Relaxed structures from a DFT study of these cases:
- an O vacancy with added NH near the interface of amorphous Al2O3 on amorphous InGaZnO4
- an O vacancy near the interface of amorphous Al2O3 on amorphous InGaZnO4

They can include metastable forms and reference structures, such as a clean host or a free molecule. Learned potentials proposed many of the starting structures, and made any amorphous part.

A periodic cell (Al52Ga20HIn20NO157Zn20, charge +2), relaxed in r2SCAN:
271
Lattice="11 0 0 0 11 0 0 0 25.6374" pbc="T T T"
Ga 8.273 3.754 0.344
O 7.564 9.489 0.257
O 0.265 9.914 0.254
In 2.554 3.95 0.528
O 5.634 7.162 0.59
Zn 6.962 0.271 0.731
Zn 3.547 0.546 0.704
Ga 5.67 5.298 1.095
O 8.928 5.344 1.091
In 3.536 7.506 1.135
In 9.403 9.094 1.084
O 5.85 3.244 1.185
In 10.923 6.141 1.211
O 1.363 7.725 1.175
O 3.819 5.376 1.359
O 9.085 2.67 1.621
O 3.325 9.824 1.621
O 3.089 2.209 1.664
Zn 10.99 2.892 1.692
O 0.407 0.964 1.765
Zn 1.449 9.663 1.869
O 0.913 4.489 2.21
O 5.803 0.309 2.372
O 8.757 10.634 2.446
Ga 5.762 2.141 2.588
O 9.629 7.55 2.559
O 6.377 5.595 2.861
Zn 8.419 5.837 2.955
Ga 10.333 0.313 3.093
O 4.282 7.713 3.113
Ga 2.83 2.051 3.462
Zn 8.837 2.909 3.52
O 0.369 9.746 3.511
In 4.245 9.903 3.517
O 7.137 2.133 3.827
O 1.04 6.74 3.751
O 4.576 2.726 3.907
Zn 4.957 4.738 3.966
Ga 1.322 4.899 4.004
Ga 10.717 8 4
In 7.342 10.954 4.13
O 2.899 0.398 4.205
O 9.356 4.59 4.245
Zn 2.863 7.146 4.323
In 6.025 7.358 4.299
O 1.604 3.033 4.358
O 10.082 1.497 4.472
O 5.998 9.421 4.492
O 3.188 5.216 4.602
O 7.921 6.936 4.999
Zn 1.573 10.224 5.043
O 2.939 8.876 5.145
O 8.751 10.076 5.436
Ga 5.731 2.483 5.496
O 6.167 4.298 5.513
Zn 0.14 2.961 5.663
O 10.65 8.174 5.803
O 6.592 0.947 5.947
O 0.845 4.932 5.944
In 8.29 5.034 5.948
O 5.034 6.877 6.119
In 9.746 0.564 6.436
In 2.796 4.118 6.437
O 4.166 2.413 6.609
In 8.643 8.277 6.583
Zn 0.276 6.571 6.748
O 0.792 10.794 6.73
In 3.88 8.354 6.945
O 9.753 2.636 7.019
Zn 2.767 0.98 7.074
O 1.524 2.539 7.163
Zn 5.669 5.431 7.311
O 4.134 10.463 7.319
O 9.383 6.352 7.383
O 1.743 7.725 7.607
In 6.334 10.881 7.673
O 7.432 4.443 7.761
O 7.03 8.882 7.8
Ga 0.798 9.327 7.868
O 8.436 0.444 8.106
O 4.031 4.584 8.088
In 8.098 2.577 8.464
O 6.09 1.914 8.638
Ga 4.427 2.749 8.552
O 10.109 9.093 8.633
In 0.265 3.071 8.763
Zn 8.501 5.555 8.997
O 3.314 1.232 9.148
O 4.191 8.391 9.059
O 5.973 6.174 9.191
Ga 3.859 10.292 9.228
O 1.934 9.821 9.331
O 9.448 3.849 9.579
Zn 2.254 7.681 9.562
In 6.313 8.198 9.64
O 10.896 1.23 9.7
O 5.665 10.467 9.85
O 1.77 3.904 9.923
In 9.349 10.909 9.923
Zn 1.608 0.55 10.13
Ga 9.998 7.925 10.131
Ga 4.684 5.316 10.172
O 8.334 7.099 10.213
O 4.589 3.445 10.373
O 0.513 6.97 10.364
Zn 6.116 1.363 10.557
O 8.074 1.494 10.573
O 3.215 6.435 10.703
Ga 2.917 2.978 11.13
O 9.804 9.406 11.299
In 1.311 5.365 11.487
In 9.29 2.841 11.556
O 2.208 1.394 11.727
O 3.41 9.396 11.823
O 5.467 5.965 11.895
Zn 7.54 6.252 11.892
Ga 4.252 7.554 11.893
O 5.919 8.528 11.882
O 0.056 3.678 12.067
O 5.253 1.33 12.259
O 8.205 4.505 12.298
Zn 5.053 10.407 12.294
O 2.841 4.204 12.484
O 10.155 1.186 12.848
Ga 0.997 1.292 13.089
Ga 9.82 8.931 13.077
O 8.337 7.743 13.162
Zn 4.328 5.002 13.257
Ga 2.314 9.128 13.299
O 3.318 7.323 13.448
O 0.578 8.277 13.43
O 0.709 5.585 13.598
Ga 5.92 2.184 13.702
Ga 6.718 8.455 13.654
Al 0.121 3.974 13.784
O 7.765 2.283 13.919
O 1.522 10.749 13.935
O 5.894 4.034 14.01
Al 7.916 4.101 13.97
O 6.324 10.22 13.969
O 1.071 2.616 14.368
Al 0.732 6.948 14.615
O 9.481 9.909 14.6
In 9.299 1.054 14.781
O 9.623 3.926 14.757
O 7.567 5.607 14.905
O 5.769 7.592 15.082
O 3.123 9.2 15.079
O 5.264 1.448 15.308
O 4.165 5.677 15.321
Al 3.732 7.491 15.257
Al 5.884 5.391 15.507
O 10.267 7.157 15.581
Al 6.17 10.941 15.561
O 2.05 6.764 15.735
Al 1.959 10.397 15.653
O 3.136 3.394 15.91
Al 8.696 6.421 15.984
Al 9.866 8.888 15.999
Al 1.513 2.534 16.109
Al 2.585 5.075 16.128
O 7.756 0.446 16.209
O 2.228 0.96 16.33
O 10.435 1.929 16.445
O 0.811 4.29 16.417
O 8.228 8.148 16.388
O 0.469 9.615 16.414
Al 4.63 2.674 16.454
Al 10.102 3.715 16.552
O 5.876 3.952 16.639
O 5.557 9.732 16.666
Al 6.462 8.133 16.764
O 8.864 4.949 17.049
O 6.598 6.263 17.282
O 4.121 7.665 17.304
Al 7.241 4.401 17.657
O 2.794 10.127 17.703
Al 7.804 0.912 17.883
O 2.65 5.228 17.92
Al 4.31 9.333 17.862
O 4.32 1.862 17.967
O 1.555 2.513 18.101
O 7.551 2.651 18.136
Al 1.064 9.537 18.096
Al 2.643 0.996 18.181
Al 2.944 6.873 18.371
O 10.296 3.422 18.478
Al 1.188 4.302 18.518
O 1.539 7.897 18.509
Al 10.874 1.713 18.64
O 6.645 8.47 18.608
O 6.38 0.294 18.695
O 9.328 0.619 18.711
O 10.248 8.878 18.692
O 0.868 0.141 18.841
O 10.968 5.725 18.795
Al 6.8 6.791 19.022
H 7.313 2.692 19.095
Al 0.044 7.382 19.293
Al 9.531 4.786 19.356
Al 5.095 1.407 19.53
N 7.587 4.779 19.484
O 8.346 6.197 19.533
O 4.528 9.285 19.693
Al 9.495 10.146 19.699
O 3.335 0.81 19.925
Al 6.339 9.857 19.873
O 3.373 6.774 20.073
O 1.777 4.288 20.329
O 5.76 6.327 20.329
O 6.067 2.755 20.421
O 0.413 1.874 20.453
O 7.987 10.025 20.514
Al 0.941 0.162 20.754
O 2 9.695 20.84
Al 6.123 4.613 20.881
Al 4.774 7.73 20.888
O 5.578 0.316 20.952
O 0.154 7.348 21.017
Al 3.702 10.383 21.02
O 9.887 4.582 21.055
Al 2.917 5.43 21.108
O 10.416 10.336 21.133
Al 1.262 2.989 21.466
O 6.202 8.7 21.48
O 4.346 4.483 21.622
Al 6.604 1.611 21.872
Al 0.127 5.702 21.948
Al 1.671 8.147 21.855
O 3.582 8.361 22.087
Al 7.582 9.566 22.186
O 8.25 2.331 22.284
O 1.878 6.274 22.267
O 7.169 4.87 22.352
O 2.674 2.413 22.46
Al 8.839 4.195 22.458
O 0.991 0.427 22.556
O 0.561 3.983 22.725
O 3.849 10.931 22.799
Al 4.104 3.317 22.937
Al 10.592 10.223 22.927
O 6.989 0.067 23.037
O 9.056 9.049 23.032
O 5.592 2.378 23.133
O 9.772 5.926 23.117
Al 2.448 0.849 23.334
O 0.743 8.822 23.308
O 5.005 6.473 23.433
Al 6.536 5.785 23.741
Al 4.13 7.929 23.7
Al 9.262 7.44 23.817
Al 5.337 10.841 23.782
Al 8.715 1.728 23.909
O 9.997 0.529 24.215
O 9.325 3.538 24.215
O 7.553 7.174 24.223
O 5.356 9.132 24.278
Al 0.108 3.928 24.39
O 4.031 3.467 24.693
O 2.81 8.033 24.813
O 2.139 0.539 24.994
Al 5.702 2.658 25.04
O 6.651 4.611 25.095
Al 1.026 8.381 25.061
O 7.498 1.971 25.197
Al 6.552 8.244 25.241
O 5.197 0.826 25.26
O 0.976 5.167 25.257
O 10.25 7.655 25.27
O 0.587 2.576 25.392
Al 0.44 0.746 25.543

A periodic cell (Al52Ga20HIn20NO157Zn20, charge +2), relaxed in HSE06:
271
Lattice="11 0 0 0 11 0 0 0 25.6374" pbc="T T T"
O 0.242 9.908 0.233
Ga 8.284 3.766 0.342
O 7.561 9.484 0.258
In 2.543 3.97 0.569
O 5.633 7.17 0.558
Zn 6.938 0.254 0.728
Zn 3.523 0.566 0.703
Ga 5.658 5.312 1.106
O 8.957 5.345 1.082
In 3.549 7.533 1.079
O 1.383 7.722 1.115
In 9.4 9.085 1.064
O 5.845 3.243 1.209
In 10.937 6.143 1.16
O 3.811 5.41 1.338
O 9.075 2.692 1.63
Zn 10.983 2.889 1.648
O 3.32 9.828 1.607
O 0.374 0.957 1.736
O 3.052 2.217 1.675
Zn 1.441 9.659 1.83
O 0.91 4.493 2.189
O 5.801 0.313 2.366
O 9.656 7.546 2.522
O 8.767 10.598 2.467
Ga 5.782 2.133 2.605
O 6.366 5.61 2.861
Zn 8.427 5.83 2.939
Ga 10.337 0.3 3.087
O 4.287 7.726 3.074
Ga 2.837 2.042 3.474
Zn 8.843 2.885 3.536
O 0.387 9.74 3.491
In 4.24 9.9 3.496
O 1.063 6.732 3.72
O 7.145 2.101 3.844
O 4.585 2.707 3.913
Zn 4.974 4.719 3.985
Ga 1.342 4.895 3.988
Ga 10.741 7.989 3.959
In 7.347 10.942 4.141
O 2.902 0.383 4.194
O 1.602 3.034 4.34
O 9.315 4.583 4.253
Zn 2.884 7.137 4.286
In 6.007 7.37 4.288
O 5.996 9.423 4.447
O 10.094 1.473 4.477
O 3.198 5.202 4.603
O 7.89 6.938 4.988
Zn 1.578 10.199 5.042
O 2.952 8.858 5.133
Ga 5.726 2.467 5.513
O 6.169 4.277 5.523
O 8.732 10.093 5.472
Zn 0.149 2.959 5.664
O 10.619 8.15 5.751
O 0.858 4.936 5.925
In 8.262 5.051 5.94
O 6.576 0.931 5.961
O 5.034 6.888 6.111
In 2.792 4.114 6.439
In 9.753 0.556 6.459
In 8.631 8.266 6.545
O 4.171 2.419 6.622
Zn 0.27 6.579 6.726
O 0.784 10.77 6.726
In 3.871 8.352 6.936
O 9.767 2.614 7.034
Zn 2.794 0.985 7.085
O 1.531 2.543 7.159
Zn 5.657 5.435 7.322
O 4.152 10.447 7.311
O 9.373 6.361 7.36
O 1.728 7.741 7.606
In 6.365 10.87 7.683
O 7.445 4.444 7.756
O 7.061 8.875 7.801
Ga 0.805 9.345 7.907
O 8.444 0.458 8.134
O 4.021 4.577 8.076
In 8.098 2.582 8.478
Ga 4.437 2.752 8.571
O 6.1 1.924 8.677
O 10.13 9.12 8.681
In 0.249 3.039 8.751
Zn 8.533 5.554 8.983
O 4.205 8.382 9.04
O 3.336 1.218 9.134
O 5.954 6.173 9.204
Ga 3.888 10.279 9.211
O 1.97 9.812 9.341
O 9.447 3.833 9.589
Zn 2.247 7.672 9.561
In 6.312 8.191 9.624
O 10.928 1.192 9.661
O 5.701 10.436 9.813
O 1.695 3.928 9.917
In 9.364 10.925 9.954
Zn 1.641 0.541 10.125
Ga 4.657 5.337 10.184
O 8.327 7.09 10.218
Ga 9.977 7.948 10.16
O 4.523 3.471 10.38
O 0.487 6.982 10.37
Zn 6.152 1.302 10.579
O 8.107 1.508 10.598
O 3.207 6.461 10.721
Ga 2.843 3.014 11.11
O 9.733 9.403 11.338
In 1.23 5.381 11.496
In 9.294 2.867 11.591
O 2.198 1.411 11.712
O 5.444 5.976 11.904
Zn 7.528 6.262 11.898
Ga 4.252 7.58 11.911
O 5.933 8.524 11.946
O 3.433 9.416 11.853
O 0.033 3.705 12.126
O 5.318 1.293 12.297
O 8.21 4.528 12.345
Zn 5.059 10.389 12.415
O 2.755 4.226 12.462
O 10.16 1.188 12.857
Ga 1.003 1.263 13.085
Ga 9.807 8.932 13.124
Zn 4.248 5.003 13.197
O 8.332 7.715 13.243
Ga 2.327 9.132 13.324
O 0.579 8.299 13.421
O 3.307 7.36 13.463
O 0.676 5.622 13.602
Ga 5.936 2.172 13.744
Ga 6.716 8.429 13.738
Al 0.186 3.981 13.859
O 7.77 2.287 13.951
O 5.867 4.043 13.953
Al 7.976 4.079 14.005
O 1.559 10.746 13.954
O 6.314 10.178 14.086
O 1.122 2.575 14.338
Al 0.734 6.983 14.621
O 9.498 9.95 14.625
In 9.338 1.087 14.805
O 9.64 3.873 14.772
O 7.57 5.489 15.081
O 3.155 9.202 15.106
O 4.085 5.657 15.223
O 5.795 7.476 15.156
Al 5.791 5.338 15.3
Al 3.7 7.479 15.29
O 5.324 1.465 15.376
O 10.278 7.246 15.573
Al 1.987 10.391 15.684
Al 6.22 10.944 15.667
O 2.03 6.779 15.761
O 3.159 3.385 15.888
Al 8.738 6.503 15.997
Al 9.877 8.957 16.048
Al 1.547 2.51 16.083
Al 2.546 5.054 16.104
O 0.839 4.279 16.216
O 7.805 0.503 16.267
O 2.305 0.954 16.331
O 10.533 1.924 16.436
O 8.22 8.207 16.356
O 0.5 9.634 16.422
Al 4.631 2.704 16.487
Al 10.16 3.723 16.565
O 5.812 4.061 16.608
O 5.596 9.702 16.749
Al 6.499 8.088 16.874
O 9.059 5.097 17.065
O 4.077 7.632 17.306
Al 7.289 4.608 17.365
O 6.808 6.332 17.504
O 2.778 10.103 17.716
O 7.942 2.902 17.785
Al 4.274 9.292 17.847
Al 7.882 1.104 17.905
O 2.647 5.2 17.887
O 4.333 1.905 18.004
O 1.629 2.513 18.075
Al 1.033 9.509 18.131
Al 2.67 0.98 18.182
O 10.467 3.472 18.424
Al 2.848 6.858 18.366
Al 10.944 1.744 18.608
Al 1.27 4.26 18.608
O 1.439 7.874 18.615
O 10.213 8.995 18.613
O 6.461 0.494 18.714
O 9.368 0.75 18.748
O 6.761 8.528 18.684
O 0.892 0.155 18.835
N 7.889 3.84 18.946
O 0.184 5.675 18.931
Al 9.578 4.86 19.215
Al 7.255 6.924 19.18
O 8.935 6.607 19.338
Al 10.719 7.344 19.287
Al 5.085 1.459 19.566
H 7.328 3.345 19.636
O 4.587 9.3 19.652
Al 9.502 10.24 19.673
Al 6.381 9.952 19.827
O 3.357 0.78 19.934
O 3.567 6.669 19.999
O 6.071 6.193 20.298
O 0.456 1.895 20.437
O 1.908 4.202 20.352
O 5.947 2.856 20.546
O 8.004 10.149 20.518
Al 0.955 0.182 20.732
Al 4.904 7.686 20.79
O 1.991 9.701 20.833
O 5.608 0.347 20.947
O 9.746 4.626 20.981
O 0.019 7.443 21.022
Al 3.703 10.308 21.01
Al 5.886 4.609 21.129
Al 2.884 5.471 21.093
O 10.428 10.361 21.109
O 6.289 8.67 21.416
Al 1.28 2.983 21.487
O 4.237 4.55 21.796
Al 0.009 5.76 21.838
Al 1.563 8.176 21.777
Al 6.577 1.628 21.913
O 3.656 8.361 21.966
O 1.792 6.336 22.142
Al 7.593 9.611 22.157
O 8.221 2.342 22.293
Al 8.831 4.201 22.448
O 7.133 4.837 22.398
O 0.98 0.441 22.538
O 2.637 2.413 22.544
O 0.481 4.019 22.65
O 3.848 10.917 22.784
Al 10.58 10.246 22.898
O 6.968 0.082 23.044
Al 4.045 3.304 23.041
O 9.048 9.078 23.015
O 9.72 5.931 23.084
O 5.556 2.393 23.175
Al 2.435 0.807 23.33
O 0.732 8.851 23.282
O 5.058 6.515 23.393
Al 4.142 7.959 23.611
Al 6.558 5.807 23.788
Al 9.267 7.464 23.783
Al 5.326 10.852 23.779
Al 8.705 1.746 23.911
O 9.981 0.54 24.193
O 9.317 3.548 24.208
O 7.573 7.192 24.232
O 5.361 9.143 24.245
Al 0.109 3.924 24.343
O 2.823 8.042 24.741
O 4.027 3.468 24.772
O 2.121 0.512 24.988
Al 1.032 8.393 25.018
Al 5.699 2.652 25.08
O 6.652 4.632 25.134
O 7.492 1.982 25.202
O 0.988 5.138 25.23
O 10.263 7.656 25.232
Al 6.547 8.257 25.217
O 5.187 0.821 25.265
O 0.565 2.565 25.349
Al 0.418 0.742 25.519

A periodic cell (Al52Ga20HIn20NO157Zn20, charge +1, net moment 1 μB), relaxed in HSE06:
271
Lattice="11 0 0 0 11 0 0 0 25.6374" pbc="T T T"
O 7.575 9.47 0.239
O 0.259 9.911 0.227
Ga 8.293 3.752 0.312
In 2.577 3.96 0.5
O 5.666 7.189 0.6
Zn 6.924 0.232 0.696
Zn 3.532 0.557 0.69
Ga 5.676 5.314 1.075
O 8.97 5.33 1.068
In 3.565 7.527 1.071
O 1.389 7.717 1.121
In 9.406 9.079 1.06
O 5.839 3.234 1.184
In 10.948 6.139 1.171
O 3.826 5.403 1.297
O 3.056 2.225 1.648
O 9.079 2.688 1.619
Zn 10.989 2.892 1.635
O 3.33 9.822 1.597
O 0.385 0.958 1.732
Zn 1.452 9.654 1.826
O 0.91 4.484 2.2
O 5.812 0.299 2.356
O 9.649 7.537 2.527
O 8.783 10.583 2.469
Ga 5.8 2.123 2.58
O 6.373 5.592 2.852
Zn 8.43 5.809 2.92
Ga 10.35 0.298 3.079
O 4.29 7.714 3.072
Ga 2.842 2.039 3.446
Zn 8.848 2.877 3.523
O 0.392 9.732 3.487
In 4.255 9.892 3.48
O 1.059 6.729 3.718
O 7.154 2.083 3.829
O 4.595 2.689 3.889
Zn 4.983 4.7 3.971
Ga 1.347 4.888 3.979
Ga 10.737 7.985 3.958
O 2.901 0.371 4.149
In 7.357 10.926 4.127
O 9.301 4.573 4.254
Zn 2.878 7.132 4.269
In 6.008 7.351 4.284
O 1.638 3.025 4.369
O 6.005 9.406 4.435
O 10.109 1.47 4.471
O 3.206 5.2 4.579
O 7.885 6.93 5.003
Zn 1.593 10.199 5.026
O 2.957 8.851 5.123
Ga 5.712 2.438 5.5
O 6.163 4.246 5.52
O 8.736 10.081 5.475
Zn 0.139 2.967 5.669
O 10.62 8.141 5.752
O 6.574 0.906 5.944
O 0.856 4.928 5.904
In 8.241 5.038 5.939
O 5.048 6.871 6.12
In 9.761 0.55 6.449
In 2.791 4.072 6.394
O 4.152 2.364 6.596
In 8.636 8.253 6.556
Zn 0.272 6.565 6.718
O 0.803 10.762 6.718
In 3.865 8.331 6.925
O 9.751 2.603 7.026
Zn 2.757 0.968 7.099
O 1.508 2.542 7.177
O 4.146 10.43 7.295
Zn 5.636 5.42 7.354
O 9.38 6.339 7.361
O 1.731 7.728 7.602
In 6.362 10.848 7.667
O 7.431 4.445 7.763
O 7.061 8.853 7.814
Ga 0.814 9.333 7.901
O 4.001 4.533 8.025
O 8.442 0.44 8.119
In 8.092 2.568 8.463
Ga 4.426 2.742 8.551
O 6.092 1.906 8.651
O 10.133 9.094 8.657
In 0.259 3.029 8.792
Zn 8.544 5.531 8.988
O 4.193 8.365 9.024
O 3.333 1.203 9.134
O 5.931 6.144 9.249
Ga 3.881 10.264 9.186
O 1.968 9.806 9.339
O 10.95 1.154 9.64
O 9.438 3.802 9.587
Zn 2.264 7.656 9.562
In 6.29 8.167 9.633
O 5.687 10.415 9.8
In 9.37 10.909 9.932
O 1.724 3.903 9.953
Ga 9.989 7.92 10.14
Zn 1.657 0.529 10.166
O 8.338 7.065 10.218
Ga 4.7 5.311 10.311
O 4.547 3.449 10.368
O 0.505 6.964 10.372
Zn 6.144 1.28 10.554
O 8.099 1.475 10.583
O 3.219 6.452 10.743
Ga 2.886 3.01 11.152
O 9.756 9.389 11.308
In 1.281 5.371 11.515
In 9.238 2.843 11.619
O 2.196 1.423 11.75
Zn 7.543 6.247 11.927
O 5.891 8.5 11.928
O 3.378 9.389 11.873
O 5.448 5.956 11.985
Ga 4.223 7.542 11.968
O 10.993 3.719 12.081
O 5.293 1.245 12.259
O 8.15 4.486 12.344
Zn 5.013 10.357 12.37
O 2.852 4.258 12.474
O 10.158 1.198 12.863
Ga 0.991 1.303 13.123
Ga 9.795 8.922 13.09
O 8.303 7.74 13.193
Zn 4.359 4.916 13.369
O 0.557 8.29 13.439
Ga 2.294 9.145 13.362
O 3.286 7.369 13.516
O 0.665 5.601 13.597
Ga 5.934 2.081 13.724
Ga 6.686 8.419 13.725
Al 0.055 3.998 13.804
O 7.779 2.227 13.931
O 5.887 3.893 13.975
Al 7.797 4.076 14.015
O 6.247 10.166 14.045
O 1.523 10.774 13.989
O 1.063 2.664 14.345
Al 0.694 6.956 14.622
O 9.483 9.918 14.59
In 9.293 1.045 14.808
O 9.555 3.963 14.77
O 7.472 5.599 14.954
O 3.089 9.219 15.142
O 5.757 7.578 15.204
O 4.137 5.685 15.332
Al 3.66 7.502 15.327
O 5.28 1.434 15.38
O 10.225 7.183 15.566
Al 6.148 10.906 15.631
Al 5.845 5.625 15.733
O 1.997 6.75 15.748
Al 1.923 10.407 15.731
O 3.085 3.387 15.911
Al 8.659 6.439 15.982
Al 9.84 8.912 16.009
Al 1.424 2.542 16.107
Al 2.539 5.064 16.131
O 7.769 0.304 16.226
O 2.177 0.988 16.379
O 10.473 1.961 16.374
O 0.772 4.298 16.41
O 8.209 8.18 16.363
O 0.433 9.62 16.44
Al 4.591 2.707 16.474
Al 10.054 3.742 16.558
O 5.777 4.043 16.691
O 5.526 9.72 16.754
Al 6.502 8.178 16.887
O 8.865 5.025 17.07
O 4.012 7.664 17.306
O 6.657 6.319 17.373
Al 7.207 4.388 17.647
O 7.822 2.676 17.671
O 2.708 10.115 17.717
Al 7.788 0.926 17.855
O 2.686 5.229 17.905
Al 4.216 9.319 17.858
O 4.255 1.893 17.993
O 1.473 2.555 18.148
Al 2.585 1.004 18.21
H 8.689 2.855 18.179
Al 0.97 9.503 18.157
Al 2.836 6.888 18.392
O 10.034 3.347 18.485
Al 1.307 4.325 18.588
O 1.385 7.838 18.568
O 6.368 0.384 18.695
O 9.305 0.683 18.719
Al 10.85 1.751 18.721
O 6.758 8.509 18.671
O 10.218 8.983 18.677
O 0.845 0.171 18.861
O 0.079 5.584 18.868
Al 7.199 6.862 19.136
Al 9.444 4.901 19.343
O 8.92 6.694 19.325
Al 10.714 7.303 19.283
N 7.5 4.552 19.46
Al 5.055 1.425 19.55
O 4.549 9.279 19.647
Al 9.482 10.214 19.702
O 3.3 0.784 19.942
Al 6.348 9.906 19.856
O 3.497 6.726 20.021
O 1.913 4.243 20.348
O 5.988 6.355 20.321
O 0.422 1.901 20.493
O 5.933 2.72 20.506
O 7.98 10.143 20.529
Al 0.962 0.175 20.755
Al 6.145 4.573 20.834
Al 4.875 7.715 20.795
O 1.991 9.686 20.825
O 5.543 0.276 20.95
O 9.844 4.623 21.045
O 0.108 7.363 21.006
Al 3.71 10.327 21.023
Al 2.971 5.456 21.113
O 10.418 10.376 21.13
Al 1.314 3.001 21.48
O 6.244 8.72 21.452
O 4.391 4.541 21.668
Al 6.582 1.61 21.847
Al 1.624 8.142 21.784
Al 0.098 5.729 21.905
O 3.641 8.366 21.994
O 1.877 6.305 22.201
Al 7.594 9.6 22.169
O 8.233 2.327 22.263
Al 8.823 4.171 22.429
O 7.161 4.842 22.357
O 2.701 2.42 22.484
O 1.008 0.425 22.555
O 0.571 4.011 22.69
O 3.841 10.912 22.804
Al 4.144 3.319 22.928
Al 10.596 10.228 22.908
O 7.003 0.088 23.035
O 9.057 9.058 23.013
O 9.8 5.922 23.138
O 5.589 2.326 23.161
Al 2.46 0.847 23.329
O 0.739 8.822 23.277
O 5.027 6.51 23.488
Al 4.146 7.975 23.631
Al 6.547 5.782 23.727
Al 9.278 7.446 23.791
Al 5.345 10.872 23.754
Al 8.687 1.71 23.878
O 9.986 0.527 24.188
O 9.32 3.527 24.185
O 7.573 7.168 24.201
O 5.378 9.158 24.245
Al 0.1 3.937 24.348
O 4.056 3.473 24.686
O 2.83 8.074 24.762
O 2.13 0.549 24.986
Al 5.706 2.644 25.047
Al 1.037 8.391 25.02
O 6.666 4.626 25.109
O 7.5 1.972 25.19
O 0.995 5.138 25.245
Al 6.557 8.237 25.195
O 5.197 0.814 25.264
O 0.559 2.572 25.348
O 10.262 7.662 25.25
Al 0.424 0.748 25.509
